Relaxed structures from a DFT study of an adatom of P on free-standing monolayer 2H-MoS2

They can include metastable forms and reference structures, such as a clean host or a free molecule. Learned potentials proposed many of the starting structures, and made any amorphous part.

A slab (Mo36PS72, charge +2, net moment 1 μB), relaxed in r2SCAN+rVV10:
109
Lattice="19.0338 0 0 -9.5169 16.4837 0 0 0 19" pbc="T T F"
S 7.937 4.582 7.25
S 3.174 1.832 7.308
S 6.346 1.836 7.269
S 9.522 1.834 7.251
S 12.697 1.836 7.266
S 15.872 1.833 7.306
S -1.589 4.549 7.309
S 1.591 4.56 7.304
S 4.764 4.577 7.269
S 11.109 4.582 7.252
S 14.279 4.576 7.275
S -3.173 7.318 7.271
S -0.003 7.303 7.279
S 3.174 7.321 7.262
S 6.35 7.328 7.251
S 9.523 7.329 7.252
S 12.691 7.326 7.26
S -4.766 10.076 7.271
S -1.593 10.069 7.265
S 1.584 10.068 7.258
S 4.764 10.075 7.256
S 7.939 10.077 7.266
S 11.103 10.077 7.275
S -6.371 12.831 7.309
S -3.193 12.829 7.279
S -0.005 12.821 7.258
S 3.18 12.824 7.261
S 6.36 12.828 7.284
S 9.524 12.828 7.306
S -4.772 15.581 7.304
S -1.589 15.571 7.262
S 1.591 15.571 7.256
S 4.773 15.577 7.284
S 0.005 1.805 7.403
S -7.951 15.584 7.402
S 7.967 15.588 7.367
Mo 6.36 0.009 8.834
Mo 9.521 0.004 8.812
Mo 12.684 0.004 8.824
Mo 4.781 2.76 8.845
Mo 7.942 2.754 8.812
Mo 11.103 2.752 8.812
Mo 14.264 2.752 8.845
Mo 3.188 5.502 8.834
Mo 6.357 5.5 8.812
Mo 9.522 5.496 8.808
Mo 12.686 5.496 8.819
Mo 15.853 5.497 8.842
Mo -1.589 8.238 8.826
Mo 1.589 8.238 8.82
Mo 4.764 8.242 8.812
Mo 7.935 8.238 8.812
Mo 11.104 8.237 8.819
Mo 14.272 8.24 8.823
Mo -3.176 10.988 8.826
Mo -0.002 10.988 8.814
Mo 3.173 10.987 8.813
Mo 6.346 10.981 8.824
Mo 9.516 10.976 8.845
Mo 12.688 10.98 8.842
Mo -1.587 13.739 8.82
Mo 1.586 13.737 8.813
Mo 4.758 13.735 8.832
Mo 3.204 0.039 8.896
Mo 15.845 0.01 8.873
Mo 17.412 2.747 8.9
Mo 1.636 2.754 8.896
Mo 0.002 5.484 8.855
Mo -4.766 13.743 8.855
Mo 7.932 13.716 8.873
Mo 11.085 13.705 8.9
Mo 9.513 16.481 8.988
S 6.381 1.845 10.387
S 9.523 1.835 10.369
S 12.666 1.834 10.383
S 15.807 1.841 10.437
S 3.24 1.87 10.447
S -1.608 4.612 10.419
S 1.619 4.622 10.416
S 4.789 4.603 10.387
S 7.943 4.585 10.368
S 11.098 4.581 10.371
S 14.255 4.591 10.393
S -3.179 7.336 10.387
S 0.003 7.336 10.388
S 3.184 7.341 10.378
S 6.352 7.328 10.369
S 9.517 7.319 10.371
S 12.685 7.323 10.378
S 11.104 10.048 10.393
S -4.752 10.062 10.387
S -1.583 10.074 10.377
S 1.587 10.075 10.371
S 4.754 10.067 10.372
S 7.922 10.05 10.383
S -6.326 12.784 10.419
S -3.162 12.817 10.388
S 0.002 12.819 10.371
S 3.163 12.815 10.374
S 6.321 12.791 10.399
S 9.498 12.768 10.437
S -4.704 15.573 10.416
S -1.566 15.569 10.378
S 1.579 15.567 10.372
S 4.722 15.561 10.399
S 0.031 1.959 10.511
S -7.804 15.53 10.51
S 7.825 15.506 10.451
P 0.42 0.241 11.75

A slab (Mo36PS72, net moment 1 μB), relaxed in r2SCAN+rVV10:
109
Lattice="19.0338 0 0 -9.5169 16.4837 0 0 0 19" pbc="T T F"
S 15.861 1.846 6.938
S 7.932 10.072 6.95
S 6.333 12.811 6.939
S 9.531 12.811 6.936
S 4.747 15.564 6.944
S 0.004 1.836 6.952
S 3.172 1.831 6.958
S 6.344 1.831 6.955
S 9.517 1.83 6.953
S 12.69 1.832 6.951
S -1.584 4.579 6.958
S 1.587 4.58 6.957
S 4.758 4.578 6.955
S 7.931 4.578 6.953
S 11.104 4.579 6.952
S 14.276 4.583 6.953
S -3.171 7.327 6.957
S 0 7.326 6.959
S 3.171 7.326 6.957
S 6.344 7.325 6.953
S 9.518 7.325 6.952
S 12.691 7.327 6.954
S -4.756 10.074 6.957
S -1.585 10.073 6.959
S 1.585 10.073 6.958
S 4.755 10.07 6.953
S 11.108 10.071 6.952
S -6.342 12.822 6.958
S -3.171 12.82 6.959
S 0 12.82 6.958
S 3.171 12.82 6.956
S -7.924 15.568 6.953
S -4.756 15.567 6.957
S -1.586 15.566 6.957
S 1.583 15.566 6.953
S 7.936 15.572 6.972
Mo 0.022 0.014 8.516
Mo 6.346 0 8.513
Mo 9.517 0 8.511
Mo 12.686 -0.001 8.506
Mo 15.84 0.026 8.489
Mo 4.76 2.748 8.511
Mo 7.931 2.747 8.509
Mo 11.103 2.748 8.507
Mo 17.446 2.743 8.511
Mo 1.585 2.751 8.513
Mo 14.278 2.75 8.506
Mo -3.173 5.495 8.512
Mo 0.001 5.495 8.514
Mo 3.174 5.495 8.512
Mo 6.345 5.494 8.509
Mo 9.518 5.494 8.508
Mo 12.689 5.495 8.509
Mo -4.758 8.242 8.512
Mo -1.586 8.241 8.514
Mo 1.586 8.242 8.514
Mo 4.759 8.241 8.51
Mo 7.931 8.241 8.507
Mo 11.104 8.241 8.509
Mo -6.344 10.988 8.511
Mo -3.172 10.989 8.515
Mo 0.001 10.989 8.515
Mo 3.173 10.988 8.512
Mo 6.343 10.987 8.504
Mo 9.521 10.989 8.505
Mo -4.757 13.736 8.514
Mo -1.585 13.736 8.515
Mo 1.586 13.737 8.512
Mo 4.762 13.737 8.506
Mo 7.94 13.703 8.483
Mo 11.099 13.736 8.51
Mo -6.341 16.481 8.513
S 0.003 1.838 10.072
S 3.174 1.832 10.068
S 6.346 1.833 10.067
S 9.518 1.833 10.065
S 12.689 1.832 10.062
S 15.859 1.828 10.065
S -1.588 4.575 10.067
S 1.588 4.582 10.07
S 4.761 4.579 10.067
S 7.932 4.579 10.065
S 11.103 4.579 10.064
S 14.274 4.579 10.065
S -3.173 7.325 10.069
S 0 7.326 10.07
S 3.174 7.326 10.068
S 6.347 7.326 10.065
S 9.517 7.326 10.064
S 12.689 7.326 10.066
S -4.759 10.073 10.069
S -1.586 10.073 10.07
S 1.588 10.074 10.07
S 4.761 10.073 10.065
S 7.931 10.073 10.061
S 11.102 10.072 10.065
S -6.348 12.82 10.067
S -3.172 12.82 10.071
S 0.002 12.821 10.07
S 3.178 12.823 10.065
S 6.354 12.817 10.058
S 9.51 12.82 10.062
S -7.923 15.567 10.071
S -4.755 15.568 10.07
S -1.585 15.569 10.069
S 1.586 15.569 10.066
S 4.759 15.575 10.059
S 7.921 15.559 10.059
P 8.011 15.621 12.064

A slab (Mo36PS72, net moment 3 μB), relaxed in r2SCAN+rVV10:
109
Lattice="19.0338 0 0 -9.5169 16.4837 0 0 0 19" pbc="T T F"
S 0 1.831 6.431
S 3.173 1.832 6.431
S 6.345 1.832 6.432
S 9.517 1.831 6.432
S 12.689 1.832 6.432
S 15.861 1.832 6.431
S -1.586 4.579 6.432
S 1.587 4.579 6.432
S 4.759 4.579 6.432
S 7.931 4.579 6.432
S 11.103 4.579 6.432
S 14.275 4.579 6.432
S -3.172 7.326 6.432
S 0 7.326 6.432
S 3.173 7.326 6.432
S 6.345 7.326 6.433
S 9.517 7.326 6.433
S 12.689 7.326 6.432
S -4.758 10.073 6.432
S -1.586 10.073 6.432
S 1.586 10.073 6.432
S 4.759 10.073 6.432
S 7.931 10.073 6.432
S 11.103 10.073 6.432
S -6.344 12.82 6.431
S -3.172 12.82 6.432
S 0 12.82 6.432
S 3.173 12.82 6.432
S 6.345 12.82 6.432
S 9.517 12.82 6.431
S -7.931 15.568 6.431
S -4.758 15.568 6.431
S -1.586 15.568 6.432
S 1.586 15.568 6.432
S 4.758 15.568 6.432
S 7.931 15.568 6.431
Mo 0 0 7.988
Mo 3.173 0 7.986
Mo 6.345 0 7.988
Mo 9.517 0 7.988
Mo 12.689 0 7.988
Mo 15.861 0 7.987
Mo -1.586 2.747 7.987
Mo 1.587 2.747 7.987
Mo 4.759 2.747 7.988
Mo 7.931 2.747 7.988
Mo 11.103 2.747 7.988
Mo 14.275 2.747 7.988
Mo -3.172 5.494 7.988
Mo 0 5.494 7.988
Mo 3.173 5.494 7.988
Mo 6.345 5.494 7.988
Mo 9.517 5.494 7.988
Mo 12.689 5.494 7.988
Mo -4.758 8.242 7.988
Mo -1.586 8.242 7.988
Mo 1.586 8.242 7.988
Mo 4.759 8.242 7.988
Mo 7.931 8.242 7.988
Mo 11.103 8.242 7.988
Mo -6.345 10.989 7.988
Mo -3.172 10.989 7.988
Mo 0 10.989 7.988
Mo 3.172 10.989 7.988
Mo 6.345 10.989 7.988
Mo 9.517 10.989 7.988
Mo -7.931 13.736 7.987
Mo -4.758 13.736 7.987
Mo -1.586 13.736 7.988
Mo 1.586 13.736 7.988
Mo 4.759 13.736 7.988
Mo 7.931 13.736 7.987
S 0 1.832 9.542
S 3.172 1.831 9.544
S 6.345 1.831 9.544
S 9.517 1.831 9.544
S 12.689 1.831 9.544
S 15.862 1.831 9.544
S -1.586 4.578 9.543
S 1.586 4.578 9.543
S 4.759 4.578 9.544
S 7.931 4.579 9.544
S 11.103 4.579 9.544
S 14.276 4.579 9.544
S -3.172 7.326 9.544
S 0 7.326 9.544
S 3.172 7.326 9.544
S 6.345 7.326 9.544
S 9.517 7.326 9.544
S 12.689 7.326 9.544
S -4.758 10.073 9.544
S -1.586 10.073 9.544
S 1.586 10.073 9.544
S 4.759 10.073 9.544
S 7.931 10.073 9.544
S 11.103 10.073 9.544
S -6.344 12.821 9.543
S -3.172 12.821 9.543
S 0 12.821 9.544
S 3.173 12.821 9.544
S 6.345 12.821 9.544
S 9.517 12.821 9.544
S -7.93 15.567 9.542
S -4.758 15.568 9.543
S -1.586 15.568 9.544
S 1.586 15.568 9.544
S 4.759 15.568 9.543
S 7.93 15.567 9.542
P 9.525 16.467 12.569

A slab (Mo36PS72, charge +1, net moment 2 μB), relaxed in r2SCAN+rVV10:
109
Lattice="19.0338 0 0 -9.5169 16.4837 0 0 0 19" pbc="T T F"
S -0.007 1.834 6.934
S 3.18 1.834 6.934
S 6.348 1.833 6.931
S 9.518 1.833 6.923
S 12.688 1.833 6.923
S 15.859 1.833 6.931
S -1.589 4.579 6.928
S 1.586 4.573 6.932
S 4.762 4.579 6.927
S 7.933 4.579 6.923
S 11.103 4.578 6.922
S 14.274 4.578 6.923
S -3.173 7.325 6.923
S 0 7.324 6.924
S 3.173 7.324 6.924
S 6.346 7.325 6.924
S 9.518 7.324 6.923
S 12.689 7.324 6.923
S -4.759 10.07 6.927
S -1.588 10.073 6.924
S 1.587 10.073 6.923
S 4.761 10.074 6.925
S 7.932 10.07 6.928
S 11.103 10.07 6.931
S -6.346 12.813 6.934
S -3.177 12.823 6.932
S -0.001 12.822 6.924
S 3.174 12.822 6.925
S 6.35 12.823 6.932
S 9.518 12.813 6.934
S -4.752 15.573 6.934
S -1.584 15.57 6.927
S 1.587 15.569 6.924
S 4.757 15.57 6.928
S 7.925 15.573 6.934
S -7.931 15.568 6.982
Mo 3.209 0.021 8.501
Mo 6.354 0.002 8.49
Mo 9.52 0.002 8.481
Mo 12.687 0.002 8.481
Mo 15.853 0.002 8.491
Mo 18.997 0.021 8.501
Mo 1.586 2.743 8.492
Mo 7.935 2.749 8.483
Mo 11.103 2.748 8.48
Mo 14.271 2.749 8.483
Mo 4.765 2.754 8.49
Mo 17.441 2.754 8.491
Mo -0.002 5.494 8.484
Mo 3.175 5.494 8.484
Mo 6.348 5.495 8.481
Mo 9.518 5.494 8.48
Mo 12.688 5.494 8.48
Mo 15.858 5.495 8.481
Mo -1.587 8.241 8.48
Mo 1.586 8.241 8.48
Mo 4.76 8.241 8.48
Mo 7.932 8.238 8.481
Mo 11.103 8.236 8.483
Mo 14.275 8.238 8.481
Mo -3.173 10.987 8.483
Mo 0 10.989 8.48
Mo 3.173 10.989 8.48
Mo 6.346 10.987 8.484
Mo 9.515 10.98 8.49
Mo 12.692 10.98 8.49
Mo -4.762 13.738 8.492
Mo -1.585 13.738 8.483
Mo 1.586 13.737 8.48
Mo 4.758 13.738 8.484
Mo 7.935 13.738 8.493
Mo 11.103 13.694 8.501
S 6.357 1.838 10.044
S 9.521 1.833 10.038
S 12.685 1.833 10.038
S 15.85 1.838 10.045
S -1.592 4.588 10.042
S 1.586 4.582 10.041
S 4.765 4.588 10.041
S 7.935 4.581 10.038
S 11.103 4.578 10.036
S 14.272 4.581 10.038
S -3.172 7.326 10.037
S 0 7.327 10.037
S 3.173 7.327 10.037
S 6.345 7.325 10.037
S 9.517 7.321 10.038
S 12.69 7.321 10.038
S -4.753 10.063 10.041
S -1.585 10.072 10.037
S 1.586 10.073 10.035
S 4.757 10.072 10.037
S 7.926 10.063 10.042
S 11.103 10.059 10.044
S -3.169 12.818 10.041
S 0.002 12.82 10.037
S 3.171 12.82 10.037
S 6.342 12.818 10.041
S -7.931 15.568 10.008
S -1.575 15.568 10.041
S 1.586 15.568 10.037
S 4.747 15.568 10.042
S -0.012 1.852 10.054
S 3.185 1.852 10.054
S -6.332 12.799 10.053
S 9.505 12.799 10.054
S -4.733 15.568 10.053
S 7.906 15.568 10.054
P -7.932 15.569 12.078

A slab (Mo36PS72, charge +1), relaxed in r2SCAN+rVV10:
109
Lattice="19.0338 0 0 -9.5169 16.4837 0 0 0 19" pbc="T T F"
S 3.186 1.838 7.145
S 6.36 1.83 7.137
S 9.529 1.833 7.14
S 4.766 4.592 7.137
S 7.945 4.586 7.138
S 3.168 7.329 7.15
S 6.353 7.335 7.14
S 4.758 10.072 7.141
S 3.165 12.816 7.139
S 6.347 12.816 7.14
S 1.585 15.567 7.141
S 4.756 15.571 7.141
S 7.941 15.573 7.148
S -0.003 1.829 7.226
S 12.7 1.84 7.154
S 15.874 1.849 7.178
S -1.591 4.551 7.206
S 1.582 4.58 7.17
S 11.116 4.586 7.154
S 14.284 4.582 7.179
S -3.174 7.317 7.185
S -0.01 7.308 7.179
S 9.53 7.333 7.154
S 12.696 7.329 7.173
S -4.766 10.076 7.185
S -1.598 10.066 7.174
S 1.575 10.065 7.154
S 7.944 10.077 7.154
S 11.111 10.078 7.179
S -6.37 12.829 7.206
S -3.192 12.82 7.179
S -0.012 12.814 7.154
S 9.538 12.822 7.177
S -7.934 15.566 7.225
S -4.759 15.562 7.17
S -1.586 15.562 7.15
Mo 3.199 0.044 8.727
Mo 6.356 0.005 8.708
Mo 9.521 0.002 8.699
Mo 12.686 0 8.7
Mo 1.638 2.747 8.727
Mo 11.107 2.75 8.705
Mo 14.272 2.746 8.732
Mo 4.784 2.761 8.695
Mo 7.944 2.753 8.693
Mo 0.002 5.48 8.745
Mo 3.183 5.501 8.708
Mo 6.356 5.502 8.693
Mo 9.523 5.498 8.705
Mo 12.69 5.495 8.727
Mo 15.86 5.491 8.749
Mo -1.588 8.237 8.736
Mo 1.587 8.237 8.716
Mo 4.762 8.243 8.699
Mo 7.935 8.243 8.705
Mo 11.104 8.242 8.727
Mo 14.274 8.24 8.739
Mo -3.177 10.989 8.736
Mo -0.003 10.987 8.717
Mo 3.17 10.986 8.699
Mo 6.344 10.986 8.7
Mo 9.515 10.986 8.732
Mo 12.686 10.988 8.75
Mo -4.77 13.744 8.745
Mo -1.589 13.738 8.716
Mo 1.583 13.735 8.699
Mo 4.754 13.733 8.693
Mo 7.925 13.73 8.706
Mo 6.336 16.482 8.706
Mo 9.483 16.463 8.746
Mo 17.427 2.727 8.777
Mo 11.076 13.728 8.777
S 6.368 1.845 10.255
S 9.52 1.833 10.255
S 12.675 1.823 10.268
S 15.829 1.809 10.298
S 3.234 1.867 10.272
S -1.592 4.581 10.31
S 1.618 4.587 10.281
S 4.783 4.591 10.254
S 7.936 4.581 10.253
S 11.097 4.575 10.269
S 14.263 4.575 10.294
S -3.174 7.329 10.298
S 0.008 7.325 10.288
S 3.185 7.331 10.265
S 6.348 7.327 10.255
S 9.511 7.321 10.269
S 12.684 7.322 10.288
S -4.756 10.069 10.298
S -1.581 10.076 10.286
S 1.591 10.074 10.266
S 4.757 10.073 10.255
S 7.917 10.065 10.268
S 11.094 10.063 10.294
S -6.345 12.813 10.31
S -3.168 12.827 10.288
S 0.004 12.824 10.266
S 3.171 12.819 10.252
S 6.33 12.814 10.255
S 9.482 12.804 10.298
S 7.883 15.54 10.261
S -4.735 15.59 10.281
S -1.575 15.575 10.265
S 1.586 15.566 10.255
S 4.746 15.558 10.255
S 0.085 1.821 10.363
S -7.896 15.645 10.363
P 0.796 0.457 11.863

A slab (Mo36PS72, charge +1, net moment 2 μB), relaxed in HSE06:
109
Lattice="18.902 0 0 -9.451 16.3696 0 0 0 19" pbc="T T F"
S -0.007 1.819 6.937
S 3.157 1.819 6.938
S 6.303 1.82 6.93
S 9.452 1.82 6.921
S 12.601 1.82 6.921
S 15.75 1.82 6.93
S -1.577 4.547 6.926
S 1.576 4.54 6.931
S 4.729 4.547 6.926
S 7.878 4.547 6.921
S 11.026 4.547 6.919
S 14.175 4.547 6.921
S -3.151 7.275 6.921
S 0 7.273 6.921
S 3.151 7.273 6.921
S 6.302 7.274 6.921
S 9.452 7.274 6.921
S 12.601 7.274 6.921
S -4.727 10.001 6.926
S -1.577 10.004 6.922
S 1.575 10.003 6.92
S 4.728 10.004 6.921
S 7.878 10.001 6.926
S 11.026 10.001 6.93
S -6.303 12.725 6.938
S -3.156 12.735 6.931
S -0.001 12.733 6.922
S 3.152 12.733 6.921
S 6.307 12.735 6.93
S 9.454 12.725 6.938
S -4.722 15.466 6.938
S -1.574 15.462 6.926
S 1.575 15.461 6.921
S 4.725 15.462 6.926
S 7.872 15.465 6.937
S -7.876 15.46 6.988
Mo 3.185 0.021 8.5
Mo 6.31 0.001 8.482
Mo 9.454 0.002 8.471
Mo 12.599 0.002 8.47
Mo 15.743 0.001 8.482
Mo 18.867 0.02 8.499
Mo -1.581 2.735 8.482
Mo 1.575 2.725 8.485
Mo 4.732 2.735 8.482
Mo 7.88 2.73 8.472
Mo 11.026 2.729 8.468
Mo 14.172 2.731 8.472
Mo -0.002 5.456 8.473
Mo 3.153 5.457 8.473
Mo 6.304 5.458 8.471
Mo 9.452 5.456 8.468
Mo 12.601 5.456 8.468
Mo 15.749 5.458 8.47
Mo -1.576 8.184 8.469
Mo 1.576 8.184 8.468
Mo 4.727 8.184 8.469
Mo 7.877 8.181 8.471
Mo 11.026 8.18 8.472
Mo 14.176 8.181 8.471
Mo -3.151 10.911 8.474
Mo 0 10.913 8.468
Mo 3.151 10.913 8.468
Mo 6.302 10.911 8.473
Mo 9.448 10.904 8.482
Mo 12.605 10.904 8.482
Mo -4.728 13.643 8.486
Mo -1.574 13.643 8.474
Mo 1.575 13.642 8.469
Mo 4.725 13.643 8.473
Mo 7.879 13.643 8.485
Mo 11.026 13.6 8.5
S -0.013 1.844 10.039
S 3.164 1.844 10.039
S 6.314 1.826 10.027
S 9.456 1.821 10.019
S 12.597 1.821 10.019
S 15.739 1.826 10.027
S 7.88 4.55 10.019
S 11.026 4.547 10.017
S 14.173 4.55 10.019
S -1.581 4.558 10.023
S 1.575 4.554 10.024
S 4.732 4.558 10.024
S -3.15 7.275 10.018
S 0 7.278 10.018
S 3.151 7.278 10.018
S 6.301 7.275 10.018
S 9.451 7.27 10.019
S 12.602 7.27 10.019
S -4.719 9.992 10.024
S -1.573 10.002 10.018
S 1.575 10.003 10.015
S 4.724 10.002 10.018
S 7.869 9.992 10.024
S 11.026 9.988 10.027
S -6.285 12.707 10.039
S -3.144 12.729 10.024
S 0.003 12.73 10.018
S 3.148 12.73 10.018
S 6.295 12.728 10.024
S 9.436 12.707 10.039
S -7.877 15.461 10
S -4.697 15.459 10.039
S -1.562 15.46 10.024
S 1.576 15.46 10.018
S 4.713 15.46 10.023
S 7.847 15.459 10.039
P -7.891 15.475 12.081

A slab (Mo36PS72, charge +1), relaxed in HSE06:
109
Lattice="18.902 0 0 -9.451 16.3696 0 0 0 19" pbc="T T F"
S 3.163 1.826 7.14
S 6.315 1.817 7.134
S 9.462 1.82 7.137
S 4.731 4.56 7.134
S 7.889 4.555 7.135
S 3.144 7.278 7.147
S 6.308 7.284 7.137
S 4.724 10.003 7.138
S 3.142 12.727 7.136
S 6.302 12.727 7.137
S -1.576 15.453 7.147
S 1.573 15.459 7.138
S 4.722 15.464 7.137
S 7.881 15.463 7.142
S -0.008 1.821 7.217
S 12.611 1.828 7.152
S 15.765 1.839 7.179
S -1.583 4.519 7.209
S 1.568 4.55 7.168
S 11.039 4.555 7.153
S 14.185 4.551 7.18
S -3.153 7.267 7.188
S -0.012 7.258 7.179
S 9.464 7.283 7.153
S 12.608 7.279 7.175
S -4.734 10.005 7.187
S -1.589 9.995 7.175
S 1.562 9.995 7.152
S 7.889 10.007 7.152
S 11.034 10.009 7.18
S -6.328 12.739 7.209
S -3.172 12.73 7.179
S -0.014 12.725 7.152
S 9.476 12.733 7.179
S -7.877 15.453 7.217
S -4.726 15.453 7.168
Mo 3.174 0.043 8.714
Mo 6.311 0.004 8.697
Mo 9.453 0.001 8.688
Mo 12.598 0 8.689
Mo 1.624 2.727 8.713
Mo 4.748 2.741 8.683
Mo 7.887 2.733 8.681
Mo 11.028 2.73 8.695
Mo 14.172 2.727 8.723
Mo 0 5.443 8.736
Mo 3.159 5.463 8.697
Mo 6.311 5.464 8.681
Mo 9.456 5.459 8.694
Mo 12.602 5.457 8.719
Mo 15.749 5.453 8.744
Mo -1.578 8.18 8.729
Mo 1.575 8.181 8.706
Mo 4.728 8.186 8.688
Mo 7.879 8.186 8.694
Mo 11.027 8.185 8.719
Mo 14.174 8.183 8.732
Mo -3.156 10.913 8.729
Mo -0.004 10.911 8.707
Mo 3.147 10.911 8.688
Mo 6.299 10.91 8.688
Mo 9.448 10.91 8.723
Mo 12.597 10.912 8.743
Mo -4.737 13.648 8.736
Mo -1.579 13.643 8.706
Mo 1.571 13.64 8.688
Mo 4.72 13.638 8.681
Mo 7.87 13.635 8.695
Mo 6.292 16.367 8.695
Mo 9.418 16.35 8.722
Mo 17.308 2.709 8.773
Mo 11 13.634 8.772
S 6.321 1.832 10.234
S 9.452 1.82 10.236
S 12.586 1.809 10.25
S 7.879 4.549 10.233
S 4.747 4.558 10.234
S 3.162 7.28 10.245
S 6.302 7.275 10.236
S 1.58 10.005 10.247
S 4.723 10.003 10.235
S 7.859 9.995 10.249
S 0.004 12.735 10.248
S 3.148 12.731 10.232
S 6.285 12.726 10.235
S 4.713 15.45 10.235
S 7.834 15.436 10.239
S -1.565 15.468 10.245
S 1.574 15.458 10.236
S 0.085 1.795 10.33
S 15.716 1.793 10.28
S 3.207 1.852 10.251
S 11.018 4.543 10.251
S 14.162 4.543 10.279
S -1.58 4.551 10.295
S 1.607 4.553 10.261
S -3.152 7.279 10.284
S 0.009 7.275 10.271
S 9.443 7.27 10.251
S 12.594 7.271 10.273
S -4.723 10 10.284
S -1.569 10.007 10.27
S 11.015 9.993 10.278
S -6.3 12.725 10.295
S -3.146 12.739 10.271
S 9.411 12.714 10.28
S -7.853 15.545 10.33
S -4.704 15.484 10.261
P 0.797 0.46 11.866

A slab (Mo36PS72, net moment 1 μB), relaxed in HSE06:
109
Lattice="18.902 0 0 -9.451 16.3696 0 0 0 19" pbc="T T F"
S 15.75 1.831 6.945
S 6.289 12.723 6.945
S 9.464 12.723 6.941
S 4.714 15.456 6.949
S 0.004 1.823 6.957
S 3.15 1.819 6.96
S 6.301 1.818 6.958
S 9.451 1.818 6.957
S 12.601 1.819 6.956
S -1.574 4.547 6.961
S 1.575 4.549 6.96
S 4.725 4.547 6.958
S 7.876 4.547 6.957
S 11.027 4.548 6.956
S 14.177 4.551 6.957
S -3.149 7.276 6.96
S 0 7.276 6.961
S 3.149 7.275 6.959
S 6.3 7.275 6.956
S 9.452 7.275 6.956
S 12.603 7.276 6.958
S -4.724 10.004 6.96
S -1.575 10.004 6.962
S 1.574 10.003 6.961
S 4.722 10.001 6.956
S 7.876 10.003 6.954
S 11.03 10.001 6.956
S -6.3 12.733 6.961
S -3.15 12.731 6.962
S -0.001 12.731 6.961
S 3.149 12.731 6.96
S -7.87 15.462 6.957
S -4.723 15.459 6.96
S -1.576 15.459 6.96
S 1.571 15.458 6.957
S 7.881 15.465 6.976
Mo 0.02 0.014 8.514
Mo 6.302 0 8.507
Mo 9.45 0 8.506
Mo 12.598 -0.001 8.502
Mo 15.731 0.023 8.489
Mo 1.574 2.733 8.507
Mo 4.727 2.729 8.506
Mo 7.876 2.728 8.505
Mo 11.026 2.729 8.504
Mo 14.179 2.731 8.503
Mo 17.325 2.724 8.506
Mo -3.151 5.457 8.507
Mo 0.001 5.457 8.509
Mo 3.151 5.457 8.507
Mo 6.301 5.457 8.504
Mo 9.451 5.457 8.504
Mo 12.601 5.457 8.505
Mo -4.725 8.185 8.508
Mo -1.575 8.185 8.509
Mo 1.575 8.185 8.509
Mo 4.726 8.184 8.505
Mo 7.876 8.184 8.502
Mo 11.026 8.184 8.504
Mo -6.3 10.912 8.507
Mo -3.15 10.913 8.51
Mo 0 10.913 8.51
Mo 3.15 10.912 8.507
Mo 6.298 10.911 8.5
Mo 9.454 10.914 8.501
Mo -4.725 13.642 8.509
Mo -1.575 13.641 8.509
Mo 1.574 13.642 8.507
Mo 4.728 13.642 8.502
Mo 7.883 13.61 8.482
Mo 11.022 13.641 8.505
Mo -6.297 16.367 8.508
S 7.876 10.003 10.048
S 6.308 12.728 10.046
S 9.444 12.732 10.05
S 4.723 15.466 10.048
S 7.867 15.452 10.047
S 0.004 1.828 10.059
S 3.153 1.82 10.054
S 6.302 1.82 10.054
S 9.452 1.82 10.053
S 12.601 1.819 10.05
S 15.749 1.816 10.053
S -1.577 4.544 10.054
S 4.727 4.548 10.053
S 7.877 4.548 10.052
S 11.026 4.547 10.052
S 14.175 4.547 10.053
S 1.577 4.55 10.056
S -3.151 7.275 10.056
S 0 7.275 10.057
S 3.152 7.276 10.055
S 6.302 7.276 10.052
S 9.451 7.275 10.051
S 12.6 7.275 10.054
S -4.727 10.003 10.056
S -1.575 10.003 10.057
S 1.576 10.004 10.057
S 4.727 10.002 10.052
S 11.025 10.003 10.052
S -6.304 12.732 10.054
S -3.151 12.732 10.057
S 0.001 12.732 10.057
S 3.155 12.734 10.052
S -7.866 15.459 10.058
S -4.722 15.46 10.057
S -1.574 15.461 10.055
S 1.574 15.461 10.054
P 7.95 15.506 12.059
